Relaxed crystal structures

PbSbO2I (I4mm), relaxed in HSE06+D3:
{"group": "I4mm", "cell": {"a": 3.884, "c": 13.429}, "sites": [["Pb", "2a", 0, 0, 0], ["Sb", "2a", 0, 0, 0.3216], ["O", "4b", 0, 0.5, 0.391], ["I", "2a", 0, 0, 0.6512]]}

PbSbO2I (Cmcm), relaxed in HSE06+D3:
{"group": "Cmcm", "cell": {"a": 5.717, "b": 13.207, "c": 5.51}, "sites": [["Pb", "4c", 0, 0.1047, 0.25], ["Sb", "4c", 0, 0.4277, 0.25], ["O", "8e", 0.278, 0, 0], ["I", "4c", 0, 0.7544, 0.25]]}
